Relaxed point defects in CaSiO3 (I4/mcm)

Each is one defect in a periodic cell, named by the atoms that it adds and removes. Nearby atoms may have rearranged, and its site needn't be the most stable one. Unless it was free, the lattice is the bulk crystal's, which may come from another functional.

N in place of one O atom (Ca16NO47Si16, charge -1), loosely relaxed in r2SCAN:
80
Lattice="-10.0721 0 0 0 -10.0721 0 -5.036 -5.036 7.1811" pbc="T T T"
O -6.399 -6.199 0.023
O -1.371 -6.186 0.002
Si -0.003 -5.039 0
O -6.392 -1.16 0.02
Si -5.036 -0.001 0.002
Si -10.07 -10.074 0.06
O -6.195 -8.714 0.066
O -6.2 -3.678 0.066
O -1.161 -3.68 0.07
N -10.028 -10.102 1.793
Ca -7.596 -10.069 1.788
O -4.973 -10.108 1.793
Ca -2.468 -10.069 1.794
Ca -10.078 -7.601 1.791
Ca -5.032 -7.559 1.791
O -7.626 -7.529 1.793
O -2.557 -7.532 1.794
O -10.025 -5.082 1.793
O -4.982 -5.071 1.793
Ca -7.566 -5.04 1.795
Ca -2.515 -5.04 1.792
Ca -10.078 -2.477 1.795
O -7.616 -2.474 1.793
Ca -5.034 -2.51 1.793
O -2.564 -2.467 1.793
Si -10.069 -10.077 3.525
O -6.394 -8.913 3.514
O -11.433 -3.881 3.522
O -6.394 -3.875 3.52
Si -12.589 -12.587 3.596
Si -7.557 -12.585 3.59
O -11.25 -11.448 3.629
O -6.192 -11.431 3.572
Si -5.034 -10.07 3.586
O -11.449 -8.895 3.59
O -3.887 -8.702 3.604
Si -12.587 -7.558 3.599
Si -7.562 -7.558 3.592
O -11.231 -6.393 3.577
O -6.197 -6.401 3.561
O -3.676 -6.202 3.635
Si -10.072 -5.038 3.584
Si -5.036 -5.038 3.592
O -8.915 -3.68 3.589
O -3.876 -3.675 3.589
O -8.705 -11.25 3.686
O -3.684 -11.232 3.651
O -8.901 -8.701 3.652
O -8.711 -6.19 3.655
O -12.534 -12.629 5.385
Ca -10.071 -12.584 5.381
O -7.513 -12.626 5.375
Ca -5.035 -12.6 5.389
Ca -12.581 -10.076 5.38
Ca -7.563 -10.066 5.378
O -10.122 -10.041 5.399
O -5.098 -10.027 5.383
O -12.541 -7.582 5.392
Ca -10.082 -7.564 5.378
O -7.493 -7.6 5.381
Ca -5.045 -7.545 5.391
Ca -12.598 -5.04 5.386
O -10.13 -4.995 5.384
Ca -7.544 -5.03 5.389
O -5.086 -5.007 5.369
O -13.737 -13.932 7.113
O -13.95 -11.425 7.115
O -8.911 -11.434 7.131
O -13.935 -6.404 7.08
O -8.92 -6.401 7.113
O -6.411 -6.21 7.139
O -8.719 -13.95 7.168
O -6.217 -13.731 7.178
Si -12.597 -12.595 7.172
Si -7.553 -12.592 7.168
Si -10.074 -10.073 7.175
O -13.75 -8.919 7.172
O -8.712 -8.911 7.178
Si -12.599 -7.552 7.177
Si -7.551 -7.549 7.172

N in place of one O atom (Ca16NO47Si16, charge +1, atomic moments summing to 1.6 μB), relaxed in r2SCAN:
80
Lattice="-10.0721 0 0 0 -10.0721 0 -5.036 -5.036 7.1811" pbc="T T T"
O -8.724 -8.907 0.004
O -6.208 -8.727 0.037
O -1.162 -8.724 0.023
Si -2.525 -7.549 0.001
O -6.383 -6.206 0
O -1.348 -6.206 0.009
Si -5.037 -5.038 0.01
O -6.208 -3.693 0.01
O -1.177 -3.688 0.028
Si -7.548 -2.526 0.003
Si -2.529 -2.526 0.008
O -8.907 -1.344 0.006
O -1.342 -1.162 0.024
N -10.064 -10.078 1.793
Ca -7.481 -10.073 1.788
O -5.011 -10.096 1.794
Ca -2.599 -10.072 1.798
Ca -5.036 -7.55 1.795
Ca -10.075 -7.476 1.786
O -7.583 -7.524 1.79
O -2.54 -7.546 1.792
O -10.038 -5.054 1.793
Ca -7.55 -5.035 1.793
O -5.021 -5.046 1.793
Ca -2.524 -5.037 1.791
Ca -10.073 -2.595 1.801
O -7.567 -2.519 1.793
Ca -5.039 -2.523 1.792
O -2.556 -2.497 1.794
O -11.419 -3.868 3.549
O -11.239 -11.424 3.575
O -6.211 -11.415 3.579
O -8.731 -11.238 3.582
O -3.691 -11.243 3.632
Si -5.038 -10.07 3.597
O -11.421 -8.912 3.561
O -6.384 -8.898 3.558
O -8.911 -8.732 3.567
O -3.867 -8.726 3.592
Si -7.548 -7.546 3.577
Si -2.526 -7.548 3.582
O -11.244 -6.384 3.586
O -6.208 -6.382 3.586
O -8.73 -6.211 3.622
O -3.691 -6.205 3.604
Si -10.073 -5.037 3.596
Si -5.037 -5.036 3.577
O -6.382 -3.866 3.576
O -8.899 -3.691 3.604
O -3.868 -3.69 3.595
Si -7.549 -2.524 3.583
Si -2.524 -2.525 3.588
Si -10.082 -10.084 3.66
O -12.557 -12.619 5.383
Ca -10.073 -12.606 5.397
O -7.535 -12.591 5.383
Ca -5.036 -12.574 5.366
Ca -12.606 -10.074 5.4
O -10.085 -10.064 5.392
Ca -7.545 -10.073 5.39
O -5.073 -10.048 5.384
O -12.581 -7.563 5.383
O -7.532 -7.574 5.383
Ca -5.037 -7.565 5.378
Ca -10.076 -7.543 5.39
Ca -12.578 -5.036 5.371
O -10.106 -5.017 5.384
Ca -7.568 -5.034 5.376
O -5.051 -5.03 5.376
O -13.939 -11.417 7.135
O -8.9 -6.38 7.145
Si -5.028 -5.026 7.108
O -8.726 -13.939 7.165
Si -12.586 -12.585 7.177
O -8.903 -11.421 7.163
Si -5.04 -10.071 7.171
O -13.768 -8.898 7.172
O -8.729 -8.903 7.174
O -11.419 -6.211 7.179
Si -10.074 -5.037 7.172

N in place of one O atom (Ca16NO47Si16, atomic moments summing to 0.7 μB), relaxed in r2SCAN:
80
Lattice="-10.0721 0 0 0 -10.0721 0 -5.036 -5.036 7.1811" pbc="T T T"
O -8.719 -8.91 0.003
Si -7.553 -7.552 0.001
O -6.391 -6.2 0.007
O -1.359 -6.191 0.006
Si -5.039 -5.037 0
O -6.206 -3.685 0.049
Si -2.525 -2.523 0.008
O -6.381 -1.168 0.007
O -1.349 -1.163 0.033
O -6.205 -8.721 0.056
O -1.168 -3.68 0.053
N -10.036 -10.099 1.792
Ca -7.533 -10.094 1.799
O -4.991 -10.106 1.794
Ca -2.536 -10.049 1.804
Ca -5.033 -7.553 1.793
Ca -10.098 -7.543 1.781
O -7.6 -7.513 1.792
O -2.549 -7.536 1.793
O -10.027 -5.074 1.791
O -4.993 -5.064 1.793
Ca -7.555 -5.032 1.794
Ca -2.521 -5.04 1.793
Ca -10.051 -2.537 1.787
O -7.605 -2.48 1.793
Ca -5.041 -2.519 1.793
O -2.577 -2.49 1.794
O -6.393 -8.906 3.533
O -11.425 -3.871 3.53
O -6.389 -3.867 3.538
Si -7.56 -12.587 3.596
O -11.238 -11.428 3.563
O -6.198 -11.424 3.578
O -3.682 -11.235 3.645
Si -10.078 -10.079 3.601
Si -5.037 -10.071 3.592
O -11.446 -8.9 3.595
O -8.91 -8.723 3.575
O -3.882 -8.716 3.595
Si -12.59 -7.558 3.599
Si -7.552 -7.548 3.577
O -11.239 -6.386 3.581
O -6.202 -6.386 3.577
O -8.722 -6.206 3.643
O -3.683 -6.203 3.634
Si -10.074 -5.039 3.589
Si -5.036 -5.035 3.586
O -8.906 -3.692 3.594
O -3.873 -3.683 3.601
Si -2.522 -2.522 3.586
O -8.711 -11.249 3.684
O -12.541 -12.626 5.384
Ca -10.069 -12.595 5.383
O -7.518 -12.619 5.38
Ca -5.041 -12.587 5.376
Ca -12.595 -10.07 5.392
Ca -7.552 -10.071 5.386
O -10.115 -10.046 5.388
O -5.085 -10.036 5.383
O -12.549 -7.583 5.386
Ca -10.078 -7.555 5.381
O -7.51 -7.583 5.384
Ca -5.038 -7.559 5.379
Ca -12.587 -5.041 5.384
O -10.12 -5.002 5.383
Ca -7.555 -5.031 5.388
O -5.08 -5.012 5.378
O -13.947 -11.429 7.121
O -8.907 -11.427 7.135
O -13.931 -6.402 7.08
O -8.903 -6.387 7.125
O -8.727 -13.942 7.17
O -6.213 -13.736 7.169
Si -7.552 -12.591 7.168
Si -5.039 -10.073 7.176
O -13.757 -8.914 7.174
O -8.723 -8.908 7.166
Si -12.595 -7.551 7.17
Si -10.072 -5.036 7.176
Si -5.03 -5.033 7.165
